Relaxed point defects in SnCa4Se2S3 (R-3m)

Each is one defect in a periodic cell, named by the atoms that it adds and removes. Nearby atoms may have rearranged, and its site needn't be the most stable one. Unless it was free, the lattice is the bulk crystal's, which may come from another functional.

One interstitial H atom (Ca28HS21Se14Sn7, charge +1), loosely relaxed in r2SCAN:
71
Lattice="-8.1992 -7.1007 0 2.0498 -10.651 0 0 -2.3669 16.9425" pbc="T T T"
Sn -6.16 -10.696 0.107
Sn -4.028 -7.015 0.176
Sn 1.984 -10.514 0.319
Se -6.176 -12.98 1.827
Se -2.05 -12.991 1.834
Se -4.086 -9.46 1.847
Se -2.089 -5.912 1.846
Se -0.004 -9.438 1.896
Se -6.155 -5.886 1.911
Se -0.006 -2.337 1.876
Ca -6.161 -15.336 3.647
Ca -4.102 -11.829 3.612
Ca -0.018 -11.828 3.634
Ca -6.151 -8.279 3.638
Ca -2.064 -8.262 3.642
Ca -4.102 -4.69 3.633
Ca -0.015 -4.717 3.62
S -6.155 -17.733 5.214
S -4.107 -14.18 5.228
S -6.16 -10.647 5.214
S -2.061 -10.637 5.219
S -4.105 -7.085 5.22
S -0.012 -7.076 5.225
S -2.054 -3.541 5.225
Ca -0.005 -9.461 6.848
Ca -4.107 -16.559 6.852
Ca -6.153 -13.001 6.86
Ca -2.055 -13.001 6.857
Ca -4.11 -9.462 6.852
Ca -2.057 -5.905 6.86
Ca -0.007 -2.351 6.852
S -6.152 -15.38 8.458
S -2.055 -15.376 8.463
S -4.1 -11.822 8.474
S -0.004 -11.821 8.473
S -6.159 -8.276 8.463
S -2.058 -8.283 8.462
S -0.004 -4.724 8.471
Ca -6.152 -17.738 10.084
Ca -4.097 -14.203 10.067
Ca -6.151 -10.635 10.073
Ca -2.051 -10.637 10.087
Ca -4.115 -7.102 10.069
Ca -0.001 -7.119 10.058
Ca -2.056 -3.54 10.069
S -4.091 -16.546 11.718
S -6.142 -13.025 11.689
S -2.042 -13.015 11.713
S -4.116 -9.464 11.728
S -0.001 -9.463 11.726
S -2.074 -5.938 11.684
S -0.001 -2.361 11.716
Ca -0.036 -4.811 13.181
Ca -6.142 -15.377 13.323
Ca -2.027 -15.369 13.33
Ca -4.084 -11.865 13.26
Ca 0.001 -11.826 13.339
Ca -2.065 -8.295 13.327
Ca -6.154 -8.223 13.297
Se -6.173 -10.625 15.034
Se -6.152 -17.72 15.097
Se -4.085 -14.174 15.106
Se 0.092 -14.208 15.072
H -7.698 -10.663 15.077
Se -2.107 -10.644 15.083
Se -4.094 -7.072 15.099
Se 0.002 -7.093 15.074
Sn -0.006 -9.429 16.825
Sn -4.083 -16.533 16.883
Sn -2.071 -13.002 16.936
Sn -2.053 -5.857 16.886

One interstitial H atom (Ca28HS21Se14Sn7, atomic moments summing to 0.6 μB), loosely relaxed in r2SCAN:
71
Lattice="-8.1992 -7.1007 0 2.0498 -10.651 0 0 -2.3669 16.9425" pbc="T T T"
Sn -2.042 -10.649 0.011
Se -6.121 -13.048 1.827
Se -2.007 -12.998 1.827
Se -4.106 -9.462 1.821
Se -0.05 -9.449 1.774
Se -6.117 -5.898 1.758
Se -2.047 -5.932 1.818
Se 0.013 -2.455 1.764
H -5.833 -17.699 2.696
Ca 0.098 -11.798 3.544
Ca -6.135 -15.471 3.553
Ca -4.081 -11.845 3.57
Ca -6.193 -8.273 3.572
Ca -2.053 -8.286 3.582
Ca 0.022 -4.763 3.568
Ca -4.08 -4.723 3.578
S -4.094 -14.224 5.181
S -6.138 -10.669 5.185
S -2.023 -10.663 5.177
S -4.101 -7.107 5.182
S 0.026 -7.13 5.179
S -2.023 -3.55 5.179
S -6.137 -17.771 5.321
Ca -4.076 -16.573 6.836
Ca -6.134 -13.035 6.814
Ca -2.031 -13.025 6.805
Ca -4.088 -9.48 6.806
Ca 0.003 -9.478 6.833
Ca -2.037 -5.931 6.803
Ca 0.018 -2.391 6.834
S -4.081 -11.847 8.434
S -2.041 -8.291 8.445
S 0.008 -4.756 8.442
S -4.076 -4.741 8.443
S -6.134 -15.39 8.451
S 0.005 -11.854 8.452
S -6.123 -8.301 8.451
Ca -6.132 -17.765 10.062
Ca -4.084 -14.21 10.062
Ca -6.132 -10.669 10.061
Ca -2.034 -10.665 10.064
Ca -4.083 -7.113 10.069
Ca 0.02 -7.115 10.067
Ca -2.035 -3.562 10.071
S -4.081 -16.577 11.689
S -6.128 -13.027 11.696
S -2.033 -13.028 11.697
S -4.08 -9.487 11.693
S 0.021 -9.479 11.697
S -2.029 -5.929 11.692
S 0.018 -2.38 11.698
Ca -6.124 -15.397 13.312
Ca -2.026 -15.398 13.309
Ca -4.074 -11.848 13.317
Ca 0.019 -11.844 13.314
Ca -6.122 -8.299 13.303
Ca -2.03 -8.298 13.312
Ca 0.02 -4.752 13.31
Se -4.073 -14.222 15.045
Se -4.083 -7.112 15.042
Se -6.114 -17.772 15.073
Se 0.034 -14.207 15.07
Se -6.138 -10.666 15.07
Se -2.027 -10.651 15.072
Se 0.023 -7.112 15.052
Sn -8.189 -9.489 16.826
Sn -4.055 -16.556 16.882
Sn -6.138 -13.061 16.917
Sn -4.074 -9.473 16.914
Sn 0.016 -9.465 16.918
Sn -2.023 -5.935 16.92

One interstitial H atom (Ca64HS48Se32Sn16, charge -1), relaxed in r2SCAN:
161
Lattice="-16.3984 0 0 -8.1992 -14.2014 0 -8.1992 4.7338 16.9425" pbc="T T T"
Sn -16.415 -14.194 0.004
Sn -12.283 -14.195 0.005
Sn -18.469 -10.663 0.045
Sn -10.229 -10.663 0.044
Sn -20.501 -7.117 0.004
Sn -8.197 -7.117 0.004
Sn -18.436 -3.539 0.005
Sn -14.349 -3.526 0.045
Sn -10.264 -3.539 0.004
Se -22.549 -13.018 1.589
Se -14.35 -13.014 1.847
Se -18.445 -5.92 1.848
Se -10.254 -5.92 1.848
Se -6.15 -5.911 1.843
Se -8.194 -2.371 1.843
Se -4.108 -2.371 1.844
Se -18.486 -13.013 1.869
Se -10.214 -13.013 1.869
Se -20.513 -9.503 1.869
Se -16.402 -9.469 1.853
Se -12.297 -9.469 1.853
Se -8.186 -9.503 1.87
Se -14.35 -5.914 1.853
Se -16.377 -2.338 1.869
Se -12.324 -2.337 1.87
Ca -16.42 -11.838 3.601
Ca -12.279 -11.838 3.601
Ca -22.548 -8.257 3.603
Ca -18.463 -8.301 3.601
Ca -14.35 -8.284 3.6
Ca -10.237 -8.3 3.601
Ca -20.496 -4.736 3.596
Ca -16.392 -4.714 3.601
Ca -12.307 -4.714 3.601
Ca -8.204 -4.735 3.596
Ca -18.473 -1.198 3.603
Ca -10.226 -1.197 3.603
Ca -6.151 -1.179 3.596
Ca -24.428 -11.934 3.678
Ca -20.672 -11.933 3.677
Ca -14.351 -0.984 3.678
H -14.351 1.183 4.361
S -18.464 -10.66 5.222
S -10.236 -10.66 5.222
S -14.35 -10.649 5.218
S -20.488 -7.077 5.223
S -16.398 -7.102 5.218
S -12.302 -7.102 5.218
S -8.212 -7.077 5.222
S -18.465 -3.573 5.222
S -10.235 -3.572 5.222
S -6.151 -3.55 5.216
S -14.35 -3.533 5.222
S -8.174 -0.002 5.223
S -4.128 -0.002 5.223
S -22.548 -10.45 5.294
S -16.574 -0.1 5.293
S -12.126 -0.099 5.293
Ca -14.35 1.184 6.653
Ca -16.404 -9.471 6.841
Ca -12.295 -9.47 6.841
Ca -22.548 -5.913 6.848
Ca -18.447 -5.919 6.845
Ca -14.349 -5.911 6.841
Ca -10.252 -5.918 6.845
Ca -20.502 -2.369 6.848
Ca -8.196 -2.369 6.848
Ca -6.151 1.186 6.845
Ca -24.608 -9.444 6.857
Ca -20.489 -9.444 6.857
Ca -16.416 -2.386 6.857
Ca -12.283 -2.386 6.856
Ca -18.475 1.18 6.858
Ca -10.224 1.18 6.857
S -24.596 -11.835 8.447
S -20.5 -11.835 8.447
S -14.349 -1.181 8.446
S -22.549 -8.256 8.495
S -18.443 -8.275 8.481
S -14.35 -8.283 8.469
S -10.256 -8.275 8.481
S -24.599 -4.734 8.479
S -20.498 -4.733 8.479
S -16.403 -4.742 8.481
S -12.295 -4.742 8.481
S -22.548 -1.182 8.479
S -18.472 -1.196 8.495
S -10.227 -1.196 8.494
S -8.19 2.369 8.481
S -4.111 2.369 8.481
Ca -26.641 -10.654 10.089
Ca -22.548 -10.657 10.061
Ca -18.457 -10.655 10.089
Ca -14.349 -10.647 10.098
Ca -24.595 -7.096 10.107
Ca -20.502 -7.096 10.106
Ca -16.397 -7.101 10.098
Ca -12.302 -7.101 10.098
Ca -22.549 -3.549 10.102
Ca -18.454 -3.548 10.106
Ca -14.349 -3.54 10.089
Ca -10.245 -3.548 10.106
Ca -20.501 -0.004 10.107
Ca -16.393 0.004 10.061
Ca -12.305 0.004 10.061
Ca -8.199 -0.004 10.106
S -28.696 -9.467 11.721
S -24.592 -9.47 11.713
S -20.504 -9.47 11.713
S -16.4 -9.467 11.721
S -26.646 -5.915 11.726
S -22.548 -5.909 11.735
S -18.449 -5.916 11.727
S -14.349 -5.914 11.721
S -24.591 -2.369 11.735
S -20.504 -2.37 11.735
S -16.399 -2.359 11.713
S -12.299 -2.359 11.713
S -22.548 1.184 11.726
S -18.442 1.182 11.713
S -14.349 1.185 11.699
S -10.254 1.181 11.713
Ca -26.639 -8.289 13.34
Ca -22.548 -8.286 13.344
Ca -18.457 -8.289 13.34
Ca -14.349 -8.283 13.345
Ca -16.398 -4.722 13.34
Ca -12.299 -4.722 13.34
Ca -18.446 -1.181 13.344
Ca -14.349 -1.167 13.33
Ca -10.251 -1.181 13.345
Ca -20.489 2.363 13.34
Ca -16.386 2.36 13.331
Ca -12.312 2.36 13.33
Ca -8.209 2.362 13.34
Ca -24.6 -4.735 13.356
Ca -20.495 -4.735 13.356
Ca -22.548 -1.18 13.356
Se -28.69 -7.095 15.074
Se -24.597 -7.102 15.095
Se -20.498 -7.103 15.096
Se -16.406 -7.095 15.074
Se -26.65 -3.548 15.095
Se -22.547 -3.549 15.095
Se -18.446 -3.548 15.095
Se -14.349 -3.51 15.057
Se -24.6 0.002 15.096
Se -20.496 0.002 15.095
Se -16.402 -0.001 15.096
Se -12.296 -0.001 15.095
Se -22.548 3.543 15.074
Se -18.414 3.532 15.057
Se -10.283 3.532 15.057
Se -14.349 3.554 15.095
Sn -28.7 -9.466 16.907
Sn -16.396 -9.466 16.905
Sn -22.548 -5.925 16.94
Sn -14.349 -5.919 16.906
Sn -24.606 -2.362 16.94
Sn -20.491 -2.362 16.94
Sn -14.349 1.184 16.926
